Relaxed structures: R3m InSe(0001) on Pnma Ca3SiO(110)

6 cells of InSe(0001) on 1 of Ca3SiO(110), with [10-10] along [001]; the film is strained by −4.5% and −4.8% in the plane and +2.9% along its normal. The learned potential PET-MAD placed the film on the substrate, for up to three pairs of terminations. DFT then relaxed up to 6 Å on each side of the interface, with the rest of the substrate held and the rest of the film rigid, and the same atoms of each slab alone.

The interface (54 Ca, 36 In, 18 O, 36 Se and 18 Si atoms), relaxed in r2SCAN+rVV10:
162
Lattice="6.652 0 0 0 11.4833 0 0 0 64" pbc="T T F"
Ca 2.933 7.651 7.287
Ca 5.398 10.337 7.303
Si 6.509 7.644 7.38
Ca 5.399 5.028 7.49
O 3.45 5.813 8.544
O 6.632 11.402 8.674
Ca 1.701 1.021 9.439
Ca 1.383 6.289 9.7
Ca 0.448 9.506 9.796
Si 3.445 9.744 9.832
Ca 4.792 7.083 9.942
Si 6.556 3.702 9.975
Ca 3.509 3.983 9.993
Ca 5.17 0.861 10.057
O 3.299 1.93 11.114
O 0.043 7.637 11.229
Ca 1.576 2.887 12.391
Ca 6.436 5.733 12.54
Ca 1.832 8.356 12.524
Ca 3.07 11.461 12.46
Si 0.027 0.028 12.642
Si 3.321 5.705 12.56
Ca 5.192 8.861 12.553
Ca 4.945 2.76 12.652
O 0 3.819 13.88
O 3.326 9.56 13.88
Ca 1.707 4.877 15.108
Ca 0.218 1.904 15.231
Si 3.329 1.915 15.247
Si 0.003 7.638 15.22
Ca 3.544 7.649 15.236
Ca 4.945 10.67 15.18
Ca 1.619 10.366 15.287
Ca 5.033 4.675 15.36
O 3.326 5.734 16.587
O 0 11.476 16.587
Ca 1.619 6.793 17.815
Ca 5.033 1.102 17.887
Ca 3.108 3.819 17.939
Si 3.323 9.553 17.927
Ca 6.434 9.564 17.943
Ca 1.707 0.798 17.994
Si 6.649 3.83 17.954
Ca 4.945 6.591 18.067
O 3.326 1.907 19.294
O 0 7.649 19.294
Ca 1.707 8.708 20.522
Ca 4.945 3.017 20.595
Ca 0.218 5.734 20.645
Si 0.003 11.468 20.634
Ca 1.619 2.713 20.701
Si 3.329 5.745 20.661
Ca 3.544 11.479 20.65
Ca 5.033 8.506 20.774
O 0 3.823 22.002
O 3.326 9.564 22.002
Ca 1.619 10.623 23.229
Si 3.323 1.9 23.342
Ca 5.033 4.933 23.302
Ca 6.434 1.911 23.357
Ca 1.707 4.628 23.408
Ca 3.108 7.649 23.353
Si 6.649 7.66 23.368
Ca 4.945 10.421 23.481
O 3.326 5.738 24.709
O 0 11.479 24.709
Ca 1.773 1.028 25.899
Si 6.65 3.788 25.955
Ca 1.461 6.462 26.027
Si 3.323 9.588 26.006
Ca 4.821 6.922 26.101
Ca 0.157 9.568 26.066
Ca 5.127 0.968 26.219
Ca 3.574 3.848 26.159
O 6.603 7.647 27.389
O 3.376 1.879 27.496
Ca 1.481 2.915 28.534
Si 0.138 0.051 28.621
Ca 1.87 8.305 28.597
Ca 3.186 11.275 28.568
Si 3.203 5.587 28.772
Ca 6.305 5.699 28.802
Ca 5.249 8.944 29.012
Ca 4.94 2.736 29.218
O 0.026 3.804 29.924
O 3.19 9.468 29.996
Si 0.274 7.446 31.117
Ca 1.343 10.353 31.197
Ca 3.478 7.537 31.35
Ca 1.035 4.555 31.655
Se 5.761 9.024 32.376
Se 2.424 2.419 33.718
Se 5.836 0.549 33.81
Se 2.296 6.31 33.833
Se 5.722 4.371 33.855
Se 2.592 9.894 33.899
In 0.134 9.773 34.988
In 3.588 0.485 35.16
In 0.232 2.442 35.226
In 3.449 4.363 35.205
In 6.559 6.577 35.158
In 4.055 7.94 35.17
In 0.277 6.257 37.916
In 3.578 8.185 37.925
In 0.255 10.068 37.878
In 3.578 0.508 37.962
In 0.257 2.434 37.983
In 3.581 4.353 37.981
Se 5.797 0.517 39.316
Se 2.471 2.431 39.316
Se 5.797 4.345 39.316
Se 2.471 6.258 39.316
Se 5.797 8.172 39.316
Se 2.471 10.086 39.316
Se 1.36 0.523 42.482
Se 4.686 2.437 42.482
Se 1.36 4.351 42.482
Se 4.686 6.265 42.482
Se 1.36 8.178 42.482
Se 4.686 10.092 42.482
In 5.797 0.522 43.852
In 2.471 2.436 43.852
In 5.797 4.35 43.852
In 2.471 6.264 43.852
In 5.797 8.178 43.852
In 2.471 10.092 43.852
In 5.799 0.516 46.625
In 2.473 2.43 46.625
In 5.799 4.344 46.625
In 2.473 6.258 46.625
In 5.799 8.172 46.625
In 2.473 10.086 46.625
Se 1.362 0.517 47.996
Se 4.688 2.431 47.996
Se 1.362 4.345 47.996
Se 4.688 6.258 47.996
Se 1.362 8.172 47.996
Se 4.688 10.086 47.996
Se 3.577 0.523 51.163
Se 0.251 2.437 51.163
Se 3.577 4.351 51.163
Se 0.251 6.265 51.163
Se 3.577 8.178 51.163
Se 0.251 10.092 51.163
In 1.362 0.522 52.532
In 4.688 2.436 52.532
In 1.362 4.35 52.532
In 4.688 6.264 52.532
In 1.362 8.178 52.532
In 4.688 10.092 52.532
In 1.353 0.519 55.305
In 4.679 2.433 55.305
In 1.353 4.347 55.305
In 4.679 6.261 55.305
In 1.353 8.175 55.305
In 4.679 10.088 55.305
Se 3.566 0.518 56.676
Se 0.24 2.432 56.676
Se 3.566 4.346 56.676
Se 0.24 6.26 56.676
Se 3.566 8.174 56.676
Se 0.24 10.088 56.676

The strained slab of R3m InSe(0001) alone (36 In and 36 Se atoms), relaxed in r2SCAN+rVV10:
72
Lattice="6.652 0 0 0 11.4833 0 0 0 36" pbc="T T F"
Se 5.782 0.486 6.568
Se 2.456 2.402 6.567
Se 5.782 4.315 6.568
Se 2.457 6.227 6.566
Se 5.783 8.141 6.567
Se 2.456 10.056 6.567
In 3.567 0.486 7.937
In 0.241 2.4 7.938
In 3.567 4.314 7.938
In 0.242 6.227 7.939
In 3.567 8.141 7.937
In 0.242 10.055 7.938
In 3.572 0.489 10.708
In 0.245 2.403 10.707
In 3.571 4.317 10.707
In 0.245 6.231 10.707
In 3.571 8.145 10.707
In 0.245 10.059 10.707
Se 5.785 0.49 12.075
Se 2.459 2.403 12.075
Se 5.785 4.317 12.075
Se 2.459 6.231 12.075
Se 5.785 8.145 12.075
Se 2.459 10.059 12.075
Se 1.348 0.496 15.241
Se 4.674 2.41 15.241
Se 1.348 4.324 15.241
Se 4.674 6.237 15.241
Se 1.348 8.151 15.241
Se 4.674 10.065 15.241
In 5.785 0.495 16.61
In 2.459 2.409 16.61
In 5.785 4.323 16.61
In 2.459 6.237 16.61
In 5.785 8.15 16.61
In 2.459 10.064 16.61
In 5.788 0.489 19.383
In 2.462 2.403 19.383
In 5.788 4.317 19.383
In 2.462 6.231 19.383
In 5.788 8.145 19.383
In 2.462 10.059 19.383
Se 1.351 0.49 20.755
Se 4.677 2.403 20.755
Se 1.351 4.317 20.755
Se 4.677 6.231 20.755
Se 1.351 8.145 20.755
Se 4.677 10.059 20.755
Se 3.566 0.496 23.921
Se 0.24 2.41 23.921
Se 3.566 4.324 23.921
Se 0.24 6.237 23.921
Se 3.566 8.151 23.921
Se 0.24 10.065 23.921
In 1.351 0.495 25.291
In 4.677 2.409 25.291
In 1.351 4.323 25.291
In 4.677 6.237 25.291
In 1.351 8.15 25.291
In 4.677 10.064 25.291
In 1.342 0.492 28.064
In 4.668 2.406 28.064
In 1.342 4.32 28.064
In 4.668 6.234 28.064
In 1.342 8.147 28.064
In 4.668 10.061 28.064
Se 3.555 0.491 29.434
Se 0.229 2.405 29.434
Se 3.555 4.319 29.434
Se 0.229 6.233 29.434
Se 3.555 8.147 29.434
Se 0.229 10.061 29.434

The interface (54 Ca, 36 In, 18 O, 36 Se and 18 Si atoms), relaxed in r2SCAN+rVV10:
162
Lattice="6.652 0 0 0 11.4833 0 0 0 64" pbc="T T F"
Ca 6.238 1.861 7.274
Ca 2.053 4.591 7.317
Si 3.186 1.901 7.396
Ca 2.104 10.756 7.52
O 0.124 0.063 8.557
O 3.289 5.671 8.682
Ca 4.994 6.782 9.484
Ca 4.731 0.597 9.788
Ca 3.77 3.776 9.799
Si 0.106 4.017 9.823
Ca 1.466 1.346 9.917
Si 3.232 9.46 10.013
Ca 0.169 9.737 10.011
Ca 1.819 6.603 10.056
O 6.62 7.683 11.138
O 3.323 1.916 11.25
Ca 4.926 8.675 12.439
Ca 1.708 3.085 12.478
Ca 6.383 5.743 12.482
Ca 3.094 0.001 12.556
Si 6.611 0.015 12.588
Si 3.347 5.743 12.638
Ca 4.945 2.76 12.668
Ca 1.626 8.478 12.66
O 0 3.819 13.896
O 3.326 9.56 13.896
Ca 1.707 4.877 15.124
Ca 0.218 1.904 15.247
Si 0.003 7.638 15.236
Ca 4.945 10.67 15.196
Si 3.329 1.915 15.263
Ca 3.544 7.649 15.252
Ca 1.619 10.366 15.303
Ca 5.033 4.675 15.376
O 3.326 5.734 16.603
O 0 11.476 16.603
Ca 1.619 6.793 17.831
Ca 5.033 1.102 17.903
Si 3.323 9.553 17.943
Ca 1.707 0.798 18.01
Ca 3.108 3.819 17.954
Si 6.649 3.83 17.97
Ca 6.434 9.564 17.959
Ca 4.945 6.591 18.083
O 3.326 1.907 19.31
O 0 7.649 19.31
Ca 1.707 8.708 20.538
Ca 4.945 3.017 20.61
Ca 1.619 2.713 20.717
Ca 0.218 5.734 20.662
Si 3.329 5.745 20.677
Si 0.003 11.468 20.65
Ca 3.544 11.479 20.666
Ca 5.033 8.506 20.79
O 0 3.823 22.017
O 3.326 9.564 22.017
Ca 1.619 10.623 23.245
Ca 5.033 4.933 23.318
Si 3.323 1.9 23.358
Ca 6.434 1.911 23.373
Ca 1.707 4.628 23.424
Ca 3.108 7.649 23.369
Si 6.649 7.66 23.384
Ca 4.945 10.421 23.497
O 3.326 5.738 24.724
O 0 11.479 24.724
Si 0.01 3.845 26.014
Ca 5.052 6.806 25.955
Si 3.312 9.54 25.997
Ca 4.825 0.739 26.087
Ca 1.536 1.159 26.077
Ca 3.482 3.831 26.082
Ca 1.752 6.681 26.192
Ca 0.254 9.59 26.168
O 3.282 1.911 27.403
O 0.043 7.626 27.512
Ca 5.185 2.582 28.623
Ca 6.511 5.543 28.589
Si 3.453 5.797 28.625
Ca 4.83 8.685 28.574
Si 6.531 11.35 28.783
Ca 2.971 11.45 28.826
Ca 1.903 3.197 29.004
Ca 1.644 8.472 29.187
O 3.355 9.557 29.946
O 6.507 3.74 30.015
Si 3.583 1.722 31.134
Ca 4.649 4.629 31.209
Ca 0.143 1.812 31.371
Ca 4.335 10.312 31.69
Se 2.423 3.3 32.395
Se 5.724 8.177 33.738
Se 2.486 6.308 33.828
Se 5.597 0.587 33.854
Se 5.898 4.17 33.914
Se 2.368 10.13 33.879
In 3.44 4.046 35.003
In 3.207 0.854 35.178
In 0.702 2.216 35.191
In 0.239 6.243 35.18
In 3.532 8.199 35.246
In 0.094 10.121 35.226
In 3.575 0.529 37.935
In 0.223 2.458 37.945
In 3.553 4.34 37.896
In 0.224 6.264 37.982
In 3.555 8.19 38.002
In 0.227 10.108 38.001
Se 5.769 0.531 39.336
Se 2.443 2.445 39.336
Se 5.769 4.359 39.336
Se 2.443 6.272 39.336
Se 5.769 8.186 39.336
Se 2.443 10.1 39.336
Se 1.332 0.537 42.502
Se 4.658 2.451 42.502
Se 1.332 4.365 42.502
Se 4.658 6.279 42.502
Se 1.332 8.193 42.502
Se 4.658 10.106 42.502
In 5.769 0.536 43.871
In 2.443 2.45 43.871
In 5.769 4.364 43.871
In 2.443 6.278 43.871
In 5.769 8.192 43.871
In 2.443 10.106 43.871
In 5.771 0.53 46.644
In 2.445 2.444 46.644
In 5.771 4.358 46.644
In 2.445 6.272 46.644
In 5.771 8.186 46.644
In 2.445 10.1 46.644
Se 1.334 0.531 48.016
Se 4.66 2.445 48.016
Se 1.334 4.359 48.016
Se 4.66 6.272 48.016
Se 1.334 8.186 48.016
Se 4.66 10.1 48.016
Se 3.549 0.537 51.182
Se 0.223 2.451 51.182
Se 3.549 4.365 51.182
Se 0.223 6.279 51.182
Se 3.549 8.193 51.182
Se 0.223 10.106 51.182
In 1.334 0.536 52.552
In 4.66 2.45 52.552
In 1.334 4.364 52.552
In 4.66 6.278 52.552
In 1.334 8.192 52.552
In 4.66 10.106 52.552
In 1.325 0.533 55.325
In 4.651 2.447 55.325
In 1.325 4.361 55.325
In 4.651 6.275 55.325
In 1.325 8.189 55.325
In 4.651 10.102 55.325
Se 3.538 0.532 56.695
Se 0.212 2.446 56.695
Se 3.538 4.36 56.695
Se 0.212 6.274 56.695
Se 3.538 8.188 56.695
Se 0.212 10.102 56.695

The interface (54 Ca, 36 In, 18 O, 36 Se and 18 Si atoms), relaxed in r2SCAN+rVV10:
162
Lattice="6.652 0 0 0 11.4833 0 0 0 64" pbc="T T F"
Si 3.314 1.906 7.248
Ca 2.184 4.585 7.176
Ca 6.296 1.978 7.326
Ca 4.345 10.701 7.482
O 6.353 0.02 8.499
O 3.296 5.637 8.643
Ca 4.987 6.734 9.499
Ca 1.757 0.983 9.561
Ca 3.722 3.723 9.747
Si 0.124 3.856 9.83
Ca 0.248 9.638 9.757
Ca 1.812 6.502 10.034
Si 3.33 9.512 9.995
Ca 5.059 0.787 10.17
O 0.019 7.655 11.082
O 3.331 1.882 11.224
Ca 1.633 2.977 12.354
Ca 5.002 8.704 12.411
Ca 6.41 5.728 12.473
Ca 4.945 2.76 12.65
Si 3.358 5.72 12.595
Ca 1.677 8.475 12.589
Si 0.006 11.464 12.595
Ca 3.059 11.475 12.559
O 0 3.819 13.878
O 3.326 9.56 13.878
Ca 1.707 4.877 15.105
Ca 0.218 1.904 15.229
Si 3.329 1.915 15.245
Si 0.003 7.638 15.218
Ca 3.544 7.649 15.234
Ca 4.945 10.67 15.178
Ca 1.619 10.366 15.285
Ca 5.033 4.675 15.357
O 3.326 5.734 16.585
O 0 11.476 16.585
Ca 1.619 6.793 17.812
Ca 5.033 1.102 17.885
Ca 3.108 3.819 17.936
Si 3.323 9.553 17.925
Ca 6.434 9.564 17.941
Ca 1.707 0.798 17.992
Si 6.649 3.83 17.952
Ca 4.945 6.591 18.064
O 3.326 1.907 19.292
O 0 7.649 19.292
Ca 1.707 8.708 20.52
Ca 4.945 3.017 20.592
Ca 0.218 5.734 20.643
Si 0.003 11.468 20.632
Ca 3.544 11.479 20.648
Ca 1.619 2.713 20.699
Si 3.329 5.745 20.659
Ca 5.033 8.506 20.771
O 0 3.823 21.999
O 3.326 9.564 21.999
Ca 1.619 10.623 23.227
Si 3.323 1.9 23.339
Ca 5.033 4.933 23.299
Ca 6.434 1.911 23.355
Ca 1.707 4.628 23.406
Ca 3.108 7.649 23.35
Si 6.649 7.66 23.366
Ca 4.945 10.421 23.478
O 3.326 5.738 24.706
O 0 11.479 24.706
Ca 1.758 0.992 25.889
Ca 3.479 3.821 26.023
Si 6.632 3.836 26.03
Ca 4.968 6.8 26.033
Si 3.319 9.554 26.032
Ca 1.65 6.619 26.142
Ca 0.188 9.575 26.127
Ca 5.062 0.892 26.181
O 3.349 1.913 27.337
O 0.009 7.624 27.533
Ca 1.57 2.802 28.549
Si 3.294 5.752 28.639
Ca 4.934 8.732 28.696
Ca 3.159 11.429 28.721
Si 6.611 11.467 28.69
Ca 4.93 2.955 28.822
Ca 6.529 5.606 28.773
Ca 1.737 8.537 28.982
O 3.377 9.583 29.968
O 0.232 3.75 30.087
Si 3.381 1.805 30.953
Ca 2.181 4.623 31.213
Ca 6.54 1.835 31.374
Ca 3.937 10.394 31.852
Se 2.308 2.223 32.927
Se 5.26 8.115 33.847
Se 5.307 4.167 33.889
Se 1.952 6.127 33.925
Se 5.347 0.515 34.009
Se 1.93 10.045 34.01
In 2.946 3.94 35.222
In 2.897 0.786 35.263
In 0.213 2.443 35.301
In 6.321 6.104 35.272
In 3.066 8.069 35.316
In 6.307 10.008 35.358
In 6.329 2.357 38.045
In 3.059 4.263 38.04
In 3.052 0.456 38.067
In 6.363 6.168 38.089
In 3.037 8.088 38.105
In 6.363 10.019 38.126
Se 5.253 0.441 39.454
Se 1.927 2.355 39.454
Se 5.253 4.268 39.454
Se 1.927 6.182 39.454
Se 5.253 8.096 39.454
Se 1.927 10.01 39.454
Se 0.816 0.447 42.62
Se 4.142 2.361 42.62
Se 0.816 4.275 42.62
Se 4.142 6.189 42.62
Se 0.816 8.102 42.62
Se 4.142 10.016 42.62
In 5.253 0.446 43.989
In 1.927 2.36 43.989
In 5.253 4.274 43.989
In 1.927 6.188 43.989
In 5.253 8.102 43.989
In 1.927 10.015 43.989
In 5.256 0.44 46.762
In 1.93 2.354 46.762
In 5.256 4.268 46.762
In 1.93 6.182 46.762
In 5.256 8.096 46.762
In 1.93 10.01 46.762
Se 0.819 0.441 48.134
Se 4.145 2.355 48.134
Se 0.819 4.268 48.134
Se 4.145 6.182 48.134
Se 0.819 8.096 48.134
Se 4.145 10.01 48.134
Se 3.034 0.447 51.3
Se 6.36 2.361 51.3
Se 3.034 4.275 51.3
Se 6.36 6.189 51.3
Se 3.034 8.102 51.3
Se 6.36 10.016 51.3
In 0.819 0.446 52.67
In 4.145 2.36 52.67
In 0.819 4.274 52.67
In 4.145 6.188 52.67
In 0.819 8.102 52.67
In 4.145 10.015 52.67
In 0.81 0.443 55.443
In 4.136 2.357 55.443
In 0.81 4.271 55.443
In 4.136 6.185 55.443
In 0.81 8.098 55.443
In 4.136 10.012 55.443
Se 3.022 0.442 56.813
Se 6.348 2.356 56.813
Se 3.022 4.27 56.813
Se 6.348 6.184 56.813
Se 3.022 8.098 56.813
Se 6.348 10.012 56.813
